Relaxed point defects in GaTaO4 (P2/c)

Each is one defect in a periodic cell, named by the atoms that it adds and removes. Nearby atoms may have rearranged, and its site needn't be the most stable one. Unless it was free, the lattice is the bulk crystal's, which may come from another functional.

One interstitial Ga atom (Ga17O64Ta16, charge +1), loosely relaxed in r2SCAN:
97
Lattice="9.1889 -5.5746 0.0667 -9.1889 -5.5746 -0.0667 -0.0198 -5.5746 -9.9319" pbc="T T T"
O -1.266 -14.571 -9.573
O -5.668 -11.758 -9.581
O -5.839 -8.961 -9.582
O -1.077 -6.191 -9.581
O -1.099 -11.781 -9.538
O -1.291 -8.99 -9.511
O 3.317 -8.937 -9.505
O 3.472 -11.73 -9.431
Ta -0.031 -15.723 -8.698
Ga -2.331 -13.025 -8.713
Ga 2.276 -13.039 -8.68
Ta -4.608 -10.148 -8.729
Ta -0.012 -10.104 -8.678
Ta 4.561 -10.104 -8.683
Ga -2.306 -7.449 -8.716
Ga 2.276 -7.403 -8.682
O 1.079 -11.731 -7.927
O -3.371 -8.998 -7.853
O 1.234 -8.937 -7.859
O 1.201 -14.537 -7.844
O -3.561 -11.767 -7.848
O 5.651 -11.782 -7.822
O 5.842 -8.991 -7.849
O 1.031 -6.185 -7.846
O -1.265 -13.336 -7.087
O -5.656 -10.491 -7.096
O -1.052 -10.529 -7.064
O -1.248 -7.753 -7.061
O -5.852 -7.715 -7.121
O -1.071 -4.986 -7.073
O 3.6 -10.496 -7.02
O 3.309 -7.66 -7.022
Ta 0.055 -12.204 -6.347
Ga -6.935 -9.275 -6.307
Ga -2.319 -9.262 -6.253
Ga 2.415 -9.181 -6.267
Ta -4.579 -6.597 -6.274
Ga 6.863 -9.315 -6.215
Ta 0.001 -6.606 -6.202
Ta 4.602 -6.539 -6.143
O 1.287 -10.495 -5.51
O 1.241 -13.331 -5.397
O -3.343 -7.765 -5.388
O 5.725 -7.842 -5.437
O 1.04 -4.986 -5.369
O 5.65 -10.559 -5.318
O 1.168 -7.836 -5.268
O -3.516 -10.561 -5.249
O -0.695 -11.646 -4.714
O -5.909 -8.948 -4.705
O -1.059 -6.276 -4.587
O -5.646 -6.219 -4.626
O -1.252 -3.519 -4.644
O -1.281 -9.166 -4.545
O 3.373 -8.961 -4.521
O 3.462 -6.12 -4.513
Ta 0.345 -10.073 -3.939
Ga -6.934 -7.442 -3.821
Ga -2.307 -11.026 -3.745
Ta 4.564 -10.202 -3.715
Ga 6.877 -7.77 -3.684
Ga -2.309 -7.505 -3.748
Ga 2.316 -7.443 -3.672
Ta 0.005 -4.627 -3.715
Ta -4.961 -10.078 -3.56
O -3.336 -9.168 -2.952
O 1.11 -11.692 -2.916
O -3.559 -6.277 -2.908
O 1.028 -6.218 -2.869
O 1.196 -3.385 -2.908
O 5.824 -9.093 -2.787
O 1.291 -8.948 -2.786
O 5.269 -6.074 -2.71
O -1.103 -10.558 -2.245
O -5.792 -7.83 -2.221
O -1.276 -7.764 -2.107
O -5.657 -4.984 -2.126
O -1.079 -4.983 -2.11
O 3.328 -7.755 -2.03
O -1.155 -2.266 -1.987
O 3.285 -4.918 -1.922
Ta -4.619 -6.605 -1.292
Ta -0.029 -0.963 -1.288
Ga -2.299 -9.262 -1.241
Ga 2.316 -9.276 -1.186
Ta -0.038 -6.598 -1.222
Ga -2.292 -3.738 -1.214
Ga 2.155 -3.605 -1.164
Ta 4.515 -6.628 -1.08
O 1.038 -10.49 -0.396
O -3.371 -7.754 -0.434
O 1.233 -7.715 -0.373
O -3.547 -4.984 -0.422
O 5.623 -4.955 -0.363
O 0.972 -4.922 -0.409
O 1.26 -2.086 -0.405
O 5.834 -7.763 -0.339

One interstitial Ga atom (Ga17O64Ta16, charge +2, atomic moments summing to 0.8 μB), loosely relaxed in r2SCAN:
97
Lattice="9.1889 -5.5746 0.0667 -9.1889 -5.5746 -0.0667 -0.0198 -5.5746 -9.9319" pbc="T T T"
O -5.655 -11.778 -9.568
O -1.092 -11.761 -9.578
O -5.869 -8.972 -9.581
O -1.26 -14.553 -9.547
O 3.509 -11.766 -9.493
O -1.255 -8.965 -9.543
O 3.346 -8.969 -9.489
O -1.088 -6.197 -9.534
Ta -0.017 -15.71 -8.685
Ga -2.307 -13.024 -8.714
Ga 2.279 -13.025 -8.678
Ta -4.611 -10.134 -8.744
Ta -0.022 -10.145 -8.702
Ta 4.577 -10.147 -8.655
Ga -2.322 -7.449 -8.704
Ga 2.278 -7.428 -8.675
O -3.542 -11.771 -7.888
O 1.05 -11.767 -7.862
O -3.366 -8.979 -7.876
O 1.216 -8.969 -7.868
O 1.24 -14.547 -7.848
O 5.651 -11.761 -7.773
O 5.817 -8.969 -7.816
O 1.021 -6.2 -7.849
O -1.234 -13.305 -7.08
O -5.64 -10.51 -7.1
O -1.058 -10.541 -7.079
O -1.272 -7.754 -7.069
O -5.844 -7.704 -7.086
O 3.563 -10.498 -6.986
O 3.318 -7.711 -7.042
O -1.071 -4.935 -7.029
Ga -2.315 -9.309 -6.265
Ga -6.847 -9.23 -6.299
Ga 2.23 -9.245 -6.265
Ta -0.041 -6.579 -6.256
Ta 0.023 -12.157 -6.219
Ga 6.881 -9.192 -6.225
Ta -4.587 -6.568 -6.248
Ta 4.59 -6.57 -6.203
O -3.559 -10.524 -5.39
O 1.058 -10.532 -5.377
O -3.375 -7.737 -5.374
O 1.176 -7.716 -5.36
O 1.127 -4.954 -5.426
O 1.205 -13.363 -5.304
O 5.852 -7.722 -5.314
O 5.676 -10.478 -5.221
O -1.038 -11.816 -4.592
O -1.252 -9.07 -4.625
O -5.841 -8.977 -4.601
O 3.259 -8.905 -4.647
O -5.698 -6.164 -4.597
O 3.525 -6.199 -4.55
O -1.108 -6.246 -4.542
O -1.245 -3.558 -4.535
Ta -4.629 -10.186 -3.768
Ta 0.338 -4.541 -3.756
Ta 0.015 -10.189 -3.72
Ta 4.24 -10.113 -3.682
Ga -2.306 -7.723 -3.743
Ga -6.872 -7.442 -3.748
Ga 2.261 -7.438 -3.737
Ga 6.884 -7.416 -3.68
Ga -2.304 -4.999 -3.743
O 1.054 -11.772 -2.871
O -3.356 -9.072 -2.864
O 5.824 -9.131 -2.895
O 1.234 -8.976 -2.893
O -3.503 -6.243 -2.947
O 1.084 -6.159 -2.891
O 5.617 -6.244 -2.833
O 1.321 -3.334 -2.781
O -1.092 -4.902 -2.206
O -1.052 -10.523 -2.1
O 3.371 -7.789 -2.12
O -5.785 -7.714 -2.126
O -1.237 -7.737 -2.112
O -5.732 -4.959 -2.078
O -1.276 -2.146 -2.114
O 3.519 -4.958 -2.046
Ga -2.295 -9.31 -1.226
Ga 2.24 -9.231 -1.198
Ta -4.569 -6.578 -1.224
Ta -0.023 -6.567 -1.238
Ta 4.559 -6.582 -1.206
Ga 2.348 -3.669 -1.161
Ga -2.301 -3.614 -1.204
Ta -0.01 -0.999 -1.222
O -3.537 -4.93 -0.469
O 1.031 -10.506 -0.395
O -3.339 -7.754 -0.42
O 1.232 -7.704 -0.406
O 1.015 -4.923 -0.438
O 1.259 -2.136 -0.379
O 5.809 -7.731 -0.339
O 5.636 -4.967 -0.346

One interstitial Ta atom (Ga16O64Ta17, charge +5), loosely relaxed in r2SCAN:
97
Lattice="9.1889 -5.5746 0.0667 -9.1889 -5.5746 -0.0667 -0.0198 -5.5746 -9.9319" pbc="T T T"
O -1.286 -14.524 -9.563
O -5.705 -11.741 -9.588
O -5.881 -8.948 -9.592
O -1.312 -8.91 -9.614
O -1.126 -11.744 -9.491
O 3.44 -11.729 -9.45
O 3.263 -8.953 -9.55
O -1.162 -6.154 -9.52
Ta -4.636 -10.124 -8.766
Ta -0.061 -10.033 -8.776
Ga 2.275 -13.054 -8.669
Ga -2.381 -13.006 -8.68
Ta 4.53 -10.038 -8.653
Ga -2.402 -7.455 -8.727
Ga 2.25 -7.446 -8.727
Ta -0.06 -15.625 -8.643
O -3.605 -11.736 -7.856
O 1.054 -11.727 -7.92
O 5.604 -11.729 -7.861
O -3.423 -8.973 -7.87
O 1.006 -6.175 -7.908
O 1.177 -14.487 -7.79
O 1.164 -8.947 -7.835
O 5.809 -8.948 -7.796
O -5.721 -10.486 -7.087
O -1.095 -10.507 -7.076
O -1.309 -7.755 -7.113
O -5.907 -7.706 -7.073
O 3.276 -7.722 -7.064
O -1.074 -4.951 -7.063
O -1.288 -13.294 -7.029
O 3.514 -10.483 -7.032
Ta -0.006 -12.022 -6.416
Ta -4.584 -6.557 -6.333
Ta -0.007 -6.646 -6.319
Ta 4.414 -6.47 -6.251
Ga -2.389 -9.261 -6.224
Ga 2.257 -9.259 -6.205
Ga 6.882 -9.296 -6.198
Ga -6.984 -9.229 -6.238
O 0.978 -10.512 -5.366
O 5.723 -7.753 -5.358
O -3.431 -7.747 -5.394
O 0.997 -4.962 -5.381
O 1.158 -13.215 -5.291
O -3.568 -10.567 -5.314
O 5.661 -10.5 -5.332
O 1.191 -7.743 -5.341
O -5.643 -6.1 -4.688
O -1.31 -9.01 -4.599
O 3.325 -8.97 -4.567
O -5.91 -8.918 -4.642
O -1.128 -6.288 -4.649
O -1.09 -11.875 -4.538
O 3.496 -6.178 -4.525
O -1.248 -3.407 -4.506
Ta -4.718 -10.073 -3.75
Ga -6.638 -7.332 -3.79
Ta 4.54 -10.166 -3.735
Ta -0.019 -10.051 -3.73
Ga -2.397 -7.494 -3.747
Ga 2.301 -7.479 -3.718
Ta 6.576 -7.335 -3.735
Ta -0.061 -4.94 -3.728
Ga 0.048 -2.178 -3.731
O 1.015 -11.862 -2.937
O -3.423 -8.988 -2.892
O 1.235 -8.987 -2.858
O 5.808 -8.928 -2.85
O -3.597 -6.196 -2.922
O 1.125 -3.5 -2.947
O 1.005 -6.288 -2.833
O 5.557 -6.124 -2.774
O -5.681 -4.935 -2.157
O -1.242 -2.077 -2.218
O -1.076 -10.508 -2.124
O -5.871 -7.745 -2.136
O -1.29 -7.744 -2.119
O 3.333 -7.707 -2.072
O -1.14 -4.976 -2.094
O 3.447 -4.933 -2.069
Ga -2.359 -9.258 -1.258
Ta -4.612 -6.571 -1.265
Ga -2.34 -3.706 -1.263
Ga 2.21 -3.667 -1.26
Ga 2.306 -9.237 -1.234
Ta -0.097 -6.638 -1.145
Ta 4.453 -6.536 -1.082
Ta -0.045 -0.857 -1.089
O 1.014 -10.501 -0.397
O 1.207 -7.754 -0.362
O -3.388 -7.72 -0.4
O 5.801 -7.711 -0.404
O -3.583 -4.933 -0.443
O 0.969 -4.932 -0.426
O 5.566 -4.92 -0.365
O 1.169 -2.154 -0.426

One interstitial Ta atom (Ga16O64Ta17, charge +4, atomic moments summing to 0.8 μB), loosely relaxed in r2SCAN:
97
Lattice="9.1889 -5.5746 0.0667 -9.1889 -5.5746 -0.0667 -0.0198 -5.5746 -9.9319" pbc="T T T"
O -1.289 -14.524 -9.572
O -5.715 -11.742 -9.593
O -5.886 -8.947 -9.589
O -1.31 -8.926 -9.591
O -1.127 -11.751 -9.502
O 3.442 -11.73 -9.457
O 3.262 -8.956 -9.55
O -1.161 -6.151 -9.509
Ta -0.044 -10.051 -8.758
Ga -2.384 -13.006 -8.692
Ga 2.263 -13.044 -8.665
Ta -4.659 -10.129 -8.74
Ta 4.526 -10.045 -8.658
Ga -2.397 -7.456 -8.727
Ga 2.254 -7.44 -8.721
Ta -0.066 -15.626 -8.648
O -3.604 -11.738 -7.874
O 1.043 -11.717 -7.92
O 5.601 -11.729 -7.86
O -3.429 -8.964 -7.875
O 1.001 -6.171 -7.906
O 1.175 -14.491 -7.793
O 5.806 -8.951 -7.809
O 1.165 -8.937 -7.834
O -5.721 -10.494 -7.084
O -1.107 -10.494 -7.09
O -5.911 -7.704 -7.072
O -1.314 -7.743 -7.105
O 3.279 -7.722 -7.073
O -1.08 -4.939 -7.056
O -1.291 -13.294 -7.047
O 3.51 -10.485 -7.035
Ta -0.031 -12.028 -6.39
Ta -4.589 -6.554 -6.33
Ta -0.008 -6.633 -6.316
Ga -2.392 -9.258 -6.234
Ga 6.87 -9.277 -6.194
Ga -6.977 -9.238 -6.245
Ga 2.261 -9.249 -6.211
Ta 4.465 -6.515 -6.233
O 0.994 -10.499 -5.377
O 5.716 -7.766 -5.378
O -3.431 -7.742 -5.397
O 1 -4.964 -5.381
O 1.163 -13.222 -5.289
O -3.578 -10.549 -5.335
O 5.656 -10.502 -5.335
O 1.19 -7.733 -5.344
O -5.64 -6.105 -4.681
O -1.075 -11.837 -4.575
O -1.312 -9 -4.604
O 3.32 -8.967 -4.575
O -5.91 -8.925 -4.642
O -1.131 -6.28 -4.644
O 3.504 -6.18 -4.523
O -1.244 -3.409 -4.509
Ta -4.712 -10.084 -3.757
Ga -6.642 -7.343 -3.795
Ta -0.024 -10.059 -3.749
Ta 4.542 -10.148 -3.735
Ga -2.399 -7.491 -3.749
Ga 2.306 -7.479 -3.723
Ta 6.586 -7.366 -3.675
Ta -0.057 -4.93 -3.726
Ga 0.032 -2.16 -3.734
O 1.017 -11.865 -2.939
O -3.421 -8.986 -2.898
O 1.234 -8.993 -2.865
O -3.599 -6.202 -2.922
O 1.12 -3.486 -2.949
O 5.823 -8.999 -2.81
O 1.014 -6.287 -2.842
O 5.561 -6.095 -2.764
O -5.687 -4.935 -2.16
O -1.23 -2.095 -2.173
O -1.076 -10.512 -2.128
O -5.873 -7.741 -2.136
O -1.288 -7.743 -2.124
O 3.339 -7.711 -2.077
O -1.13 -4.984 -2.091
O 3.443 -4.928 -2.069
Ga -2.358 -9.257 -1.267
Ta -4.614 -6.561 -1.268
Ga 2.209 -3.663 -1.26
Ga 2.303 -9.236 -1.235
Ta -0.093 -6.632 -1.151
Ga -2.337 -3.726 -1.233
Ta 4.463 -6.535 -1.092
Ta -0.045 -0.864 -1.093
O 1.013 -10.493 -0.393
O 1.21 -7.75 -0.368
O -3.393 -7.723 -0.41
O 5.802 -7.707 -0.4
O -3.591 -4.942 -0.427
O 0.972 -4.933 -0.436
O 5.571 -4.917 -0.363
O 1.175 -2.149 -0.418

O in place of one Ga atom (Ga15O65Ta16, charge +1), loosely relaxed in r2SCAN:
96
Lattice="9.1889 -5.5746 0.0667 -9.1889 -5.5746 -0.0667 -0.0198 -5.5746 -9.9319" pbc="T T T"
O -5.652 -11.802 -9.561
O -5.799 -9.077 -9.648
O -1.297 -8.935 -9.615
O -1.122 -6.219 -9.557
O -1.306 -14.564 -9.539
O -0.967 -11.755 -9.492
O 3.327 -8.993 -9.507
O 3.141 -11.73 -9.357
Ta -0.05 -10.02 -8.8
Ta 0.005 -15.696 -8.696
Ga -2.257 -12.995 -8.714
O 2.286 -12.498 -8.673
Ta -4.638 -10.119 -8.722
Ga -2.375 -7.422 -8.706
Ga 2.279 -7.447 -8.676
Ta 4.607 -10.019 -8.552
O 1.416 -11.729 -7.986
O -3.51 -11.791 -7.862
O 5.523 -11.756 -7.861
O -3.325 -8.988 -7.878
O 1.021 -6.228 -7.856
O 1.163 -14.657 -7.763
O 1.23 -8.993 -7.846
O 5.858 -8.937 -7.74
O -1.197 -13.292 -7.08
O -5.648 -10.563 -7.082
O -0.926 -10.564 -7.134
O -1.259 -7.751 -7.095
O -1.102 -4.983 -7.064
O 3.502 -10.526 -6.998
O 3.369 -7.773 -7.046
O -5.74 -7.862 -6.94
Ga -6.921 -9.267 -6.312
Ga -2.288 -9.25 -6.25
Ga 2.254 -9.234 -6.175
Ta -4.615 -6.606 -6.219
Ta -0.025 -6.569 -6.223
Ta 4.614 -6.589 -6.206
Ta -0.07 -12.146 -6.097
Ga 6.92 -9.298 -6.123
O 1.245 -13.286 -5.361
O -3.528 -10.512 -5.394
O 1.029 -10.541 -5.375
O -3.336 -7.731 -5.368
O 1.239 -7.726 -5.363
O 1.046 -4.958 -5.362
O 5.64 -10.512 -5.312
O 5.854 -7.74 -5.318
O -1.093 -11.828 -4.578
O -5.869 -8.991 -4.592
O -1.24 -9.028 -4.605
O -5.668 -6.204 -4.599
O -1.054 -6.216 -4.574
O -1.227 -3.421 -4.588
O 3.336 -8.988 -4.548
O 3.576 -6.207 -4.534
Ta -4.62 -10.125 -3.808
Ga -6.912 -7.45 -3.764
Ta 4.563 -10.168 -3.697
Ta 0.01 -10.127 -3.68
Ga 6.887 -7.56 -3.681
Ga -2.303 -7.465 -3.743
Ga 2.303 -7.451 -3.723
Ta 0.015 -4.596 -3.72
O 1.005 -11.782 -2.886
O -3.368 -9.031 -2.882
O 1.26 -8.993 -2.896
O -3.557 -6.216 -2.912
O 1.058 -6.206 -2.888
O 1.245 -3.415 -2.872
O 5.808 -8.994 -2.834
O 5.678 -6.254 -2.847
O -1.082 -10.513 -2.094
O -5.849 -7.724 -2.124
O -1.274 -7.731 -2.116
O 3.332 -7.71 -2.056
O -5.656 -4.954 -2.123
O -1.062 -4.938 -2.109
O -1.275 -2.165 -2.106
O 3.552 -4.966 -2.047
Ta -4.585 -6.568 -1.262
Ta 0.009 -6.609 -1.265
Ta 4.654 -6.57 -1.331
Ga -2.34 -3.723 -1.298
Ga 2.307 -9.265 -1.172
Ga -2.319 -9.249 -1.236
Ga 2.324 -3.66 -1.246
Ta -0.035 -1.015 -1.214
O 1.127 -7.865 -0.541
O 1.037 -10.566 -0.403
O -3.354 -7.752 -0.392
O -3.512 -4.98 -0.423
O 1.079 -4.954 -0.421
O 1.209 -2.199 -0.375
O 5.773 -7.718 -0.339
O 5.503 -4.993 -0.287

O in place of one Ga atom (Ga15O65Ta16, charge -1), loosely relaxed in r2SCAN:
96
Lattice="9.1889 -5.5746 0.0667 -9.1889 -5.5746 -0.0667 -0.0198 -5.5746 -9.9319" pbc="T T T"
O 3.642 -11.615 -9.657
O -5.781 -9.054 -9.65
O -5.659 -11.798 -9.578
O -1.253 -9.003 -9.551
O 3.347 -8.944 -9.551
O -1.074 -6.245 -9.552
O -1.254 -14.553 -9.545
O -1.016 -11.796 -9.487
Ta -4.639 -10.131 -8.751
Ta 4.583 -10.146 -8.753
Ta -0.003 -15.729 -8.702
Ga -2.299 -13.057 -8.706
Ta -0.029 -10.147 -8.732
Ga -2.323 -7.467 -8.715
Ga 2.274 -7.473 -8.689
O 2.353 -12.601 -8.052
O -3.54 -11.802 -7.884
O -3.378 -8.974 -7.869
O 1.243 -9.028 -7.855
O 5.605 -11.806 -7.83
O 5.844 -9.009 -7.816
O 1.016 -6.272 -7.845
O 1.136 -14.736 -7.713
O 1.152 -11.801 -7.653
O -1.253 -13.319 -7.052
O -1.009 -10.566 -7.07
O -5.652 -10.497 -7.094
O -1.261 -7.776 -7.076
O -1.116 -5.01 -7.064
O 3.566 -10.47 -7.047
O 3.328 -7.724 -7.045
O 3.087 -13.135 -6.948
Ga -6.965 -9.323 -6.26
Ga -2.3 -9.277 -6.252
Ga 2.275 -9.273 -6.208
Ga 6.889 -9.27 -6.186
Ta -0.031 -6.582 -6.221
Ta 4.59 -6.58 -6.209
Ta -4.543 -6.441 -6.219
Ta -0.064 -12.199 -6.099
O -3.538 -10.516 -5.427
O -3.382 -7.709 -5.417
O 1.224 -7.749 -5.362
O 1.18 -13.351 -5.286
O 1.033 -10.535 -5.337
O 5.627 -10.516 -5.32
O 5.818 -7.743 -5.333
O 1.017 -4.993 -5.333
O -5.84 -8.975 -4.68
O -1.259 -8.995 -4.603
O 3.344 -8.995 -4.578
O -5.671 -6.188 -4.606
O -1.087 -6.212 -4.577
O 3.534 -6.197 -4.573
O -1.271 -3.421 -4.594
O -1.105 -11.774 -4.541
Ta -4.59 -10.144 -3.79
Ga -6.891 -7.47 -3.774
Ta 0.006 -10.119 -3.713
Ga -2.313 -7.457 -3.746
Ga 6.846 -7.473 -3.669
Ga 2.291 -7.443 -3.726
Ta -0.034 -4.585 -3.704
Ta 4.527 -10.139 -3.64
O 1.039 -11.789 -2.891
O -3.359 -8.972 -2.934
O 1.273 -9.004 -2.906
O -3.571 -6.194 -2.925
O 1.038 -6.207 -2.886
O 5.652 -6.172 -2.891
O 1.242 -3.434 -2.875
O 5.811 -8.986 -2.842
O -1.034 -10.518 -2.091
O -5.837 -7.725 -2.147
O -1.259 -7.729 -2.124
O 3.363 -7.73 -2.113
O -5.675 -4.939 -2.113
O -1.076 -4.93 -2.097
O 3.542 -4.922 -2.116
O -1.251 -2.168 -2.113
Ga -2.256 -9.242 -1.28
Ta -4.582 -6.582 -1.263
Ga -2.314 -3.695 -1.273
Ga 2.295 -9.216 -1.167
Ta 0.042 -6.621 -1.223
Ta 4.602 -6.576 -1.224
Ga 2.304 -3.701 -1.245
Ta -0.002 -1.008 -1.248
O 1.145 -7.852 -0.527
O 1.062 -10.564 -0.397
O -3.336 -7.732 -0.427
O 5.86 -7.744 -0.369
O -3.513 -4.978 -0.442
O 1.076 -4.971 -0.384
O 5.731 -4.906 -0.412
O 1.234 -2.19 -0.401

O in place of one Ga atom (Ga15O65Ta16, charge -3), loosely relaxed in r2SCAN:
96
Lattice="9.1889 -5.5746 0.0667 -9.1889 -5.5746 -0.0667 -0.0198 -5.5746 -9.9319" pbc="T T T"
O -5.821 -9.094 -9.687
O -5.65 -11.804 -9.563
O -1.354 -14.608 -9.484
O -1.092 -11.777 -9.518
O 3.665 -11.686 -9.498
O -1.291 -8.984 -9.519
O 3.34 -8.973 -9.499
O -1.059 -6.225 -9.537
Ta 0.066 -15.65 -8.737
Ga -2.324 -13.048 -8.688
Ta 4.594 -10.164 -8.686
Ta -4.66 -10.102 -8.721
Ga -2.311 -7.46 -8.705
Ga 2.289 -7.459 -8.664
Ta -0.016 -10.152 -8.625
O -3.557 -11.785 -7.866
O -3.376 -8.967 -7.863
O 1.053 -6.207 -7.85
O 5.679 -11.76 -7.798
O 0.955 -11.63 -7.753
O 1.227 -8.952 -7.812
O 5.816 -8.979 -7.763
O 1.177 -14.63 -7.735
O -5.665 -10.544 -7.08
O -1.038 -4.948 -7.069
O -1.262 -13.294 -7.05
O -1.132 -10.475 -7.007
O 3.555 -10.504 -7.004
O -1.251 -7.723 -7.047
O 3.342 -7.733 -7.019
O -5.732 -7.85 -6.934
Ga -6.899 -9.221 -6.276
Ta -4.625 -6.593 -6.279
Ta 0.022 -12.139 -6.233
Ga 2.292 -9.266 -6.185
Ga 6.918 -9.265 -6.177
Ga -2.343 -9.228 -6.202
Ta 4.596 -6.574 -6.18
Ta -0.008 -6.534 -6.238
O -3.571 -10.511 -5.38
O -3.335 -7.71 -5.355
O 1.24 -7.71 -5.36
O 1.242 -13.29 -5.315
O 1.051 -10.505 -5.337
O 5.692 -10.493 -5.299
O 5.837 -7.723 -5.3
O 1.06 -4.936 -5.329
O -1.068 -11.771 -4.552
O -5.869 -9.032 -4.551
O -1.251 -8.989 -4.557
O 3.366 -8.994 -4.556
O -5.634 -6.207 -4.599
O -1.044 -6.199 -4.573
O -1.241 -3.416 -4.57
O 3.537 -6.224 -4.535
Ga -6.883 -7.458 -3.766
Ta -4.598 -10.173 -3.725
Ta -0.025 -10.176 -3.72
Ta 4.624 -10.162 -3.724
Ga 2.288 -7.474 -3.712
Ga -2.281 -7.448 -3.722
Ga 6.878 -7.449 -3.658
Ta -0.001 -4.581 -3.717
O 1.043 -11.807 -2.864
O -3.36 -8.995 -2.897
O 1.278 -9.047 -2.933
O -3.531 -6.206 -2.899
O 1.046 -6.22 -2.864
O 1.232 -3.417 -2.853
O 5.831 -9 -2.817
O 5.631 -6.209 -2.827
O -5.633 -4.987 -2.159
O -1.034 -10.528 -2.06
O -5.834 -7.732 -2.115
O -1.258 -7.735 -2.087
O 3.309 -7.749 -2.06
O -1.061 -4.959 -2.082
O -1.254 -2.183 -2.098
O 3.513 -4.951 -2.038
Ga 2.342 -9.355 -1.26
Ga -2.27 -9.245 -1.258
Ta -4.576 -6.563 -1.259
Ta 0.024 -6.531 -1.19
Ga -2.3 -3.697 -1.23
Ga 2.3 -3.672 -1.212
Ta -0.007 -1.035 -1.215
Ta 4.54 -6.586 -1.143
O 0.865 -8.299 -0.485
O 1.106 -10.655 -0.397
O -3.357 -7.734 -0.407
O 5.84 -7.737 -0.352
O -3.53 -4.966 -0.415
O 5.688 -4.91 -0.387
O 0.973 -4.793 -0.393
O 1.259 -2.166 -0.371
O 1.529 -7.056 -0.101

O in place of one Ga atom (Ga15O65Ta16, charge -5), loosely relaxed in r2SCAN:
96
Lattice="9.1889 -5.5746 0.0667 -9.1889 -5.5746 -0.0667 -0.0198 -5.5746 -9.9319" pbc="T T T"
O -5.825 -9.099 -9.659
O 1.182 -12.825 -9.617
O -5.673 -11.814 -9.558
O 3.647 -11.679 -9.55
O -1.288 -8.98 -9.553
O -1.283 -14.579 -9.488
O 3.403 -8.952 -9.509
O -1.069 -6.237 -9.53
O -1.315 -11.794 -9.434
Ta -0.046 -10.309 -8.802
Ta 0.035 -15.706 -8.702
Ta 4.596 -10.181 -8.703
Ta -4.68 -10.134 -8.692
Ga -2.292 -7.511 -8.71
Ga 2.251 -7.531 -8.651
Ga -2.367 -13.095 -8.641
O -3.376 -9 -7.868
O -3.611 -11.807 -7.843
O 5.674 -11.803 -7.818
O 1.244 -8.968 -7.841
O 5.837 -9.017 -7.752
O 1.046 -6.229 -7.841
O 1.172 -14.685 -7.732
O 1.001 -11.616 -7.725
O -5.69 -10.547 -7.057
O -1.065 -4.98 -7.059
O -1.259 -13.337 -7.015
O -1.137 -10.52 -6.955
O 3.575 -10.524 -7.016
O -1.265 -7.731 -7.042
O 3.346 -7.745 -7.009
O -5.727 -7.859 -6.935
Ta -0.026 -12.084 -6.256
Ga -6.925 -9.204 -6.266
Ta -4.607 -6.607 -6.281
Ga -2.303 -9.252 -6.214
Ga 2.244 -9.283 -6.243
Ta -0.008 -6.567 -6.224
Ta 4.572 -6.596 -6.153
Ga 6.938 -9.278 -6.135
O -3.564 -10.519 -5.399
O 1.243 -7.712 -5.352
O 1.047 -4.936 -5.352
O 1.24 -13.259 -5.345
O 1.063 -10.508 -5.323
O 5.69 -10.503 -5.299
O -3.328 -7.72 -5.35
O 5.837 -7.732 -5.291
O -5.858 -9.02 -4.566
O -1.242 -8.983 -4.557
O 3.367 -8.992 -4.584
O -5.633 -6.204 -4.61
O -1.053 -6.199 -4.584
O -1.062 -11.771 -4.519
O 3.53 -6.219 -4.517
O -1.237 -3.446 -4.539
Ta -4.569 -10.148 -3.756
Ga -6.905 -7.443 -3.801
Ta -0.021 -10.167 -3.72
Ta 4.605 -10.147 -3.733
Ga 2.25 -7.459 -3.687
Ga 6.91 -7.469 -3.664
Ga -2.254 -7.435 -3.692
Ta 0.041 -4.628 -3.672
O 1.316 -9.07 -2.978
O 1.053 -11.794 -2.858
O -3.353 -8.989 -2.906
O -3.551 -6.191 -2.901
O 1.059 -6.182 -2.902
O 5.665 -6.198 -2.857
O 1.251 -3.378 -2.9
O 5.816 -8.989 -2.819
O -5.822 -7.699 -2.151
O -5.643 -4.964 -2.16
O -1.299 -7.674 -2.076
O 3.337 -7.714 -2.061
O -1.071 -4.898 -2.054
O 3.573 -4.928 -2.066
O -1.256 -2.151 -2.088
O -1.019 -10.506 -2.049
Ga -2.214 -9.168 -1.263
Ga 2.379 -3.611 -1.265
Ga 2.368 -9.325 -1.245
Ta 4.582 -6.554 -1.186
Ta -4.565 -6.548 -1.241
Ga -2.314 -3.676 -1.229
Ta 0.004 -1.01 -1.213
Ta 0.048 -6.395 -1.024
O 0.941 -8.192 -0.809
O 1.169 -4.751 -0.495
O 1.101 -10.621 -0.371
O -3.399 -7.756 -0.401
O 5.831 -7.728 -0.357
O -3.563 -4.952 -0.42
O 5.731 -4.895 -0.389
O 1.281 -2.129 -0.4
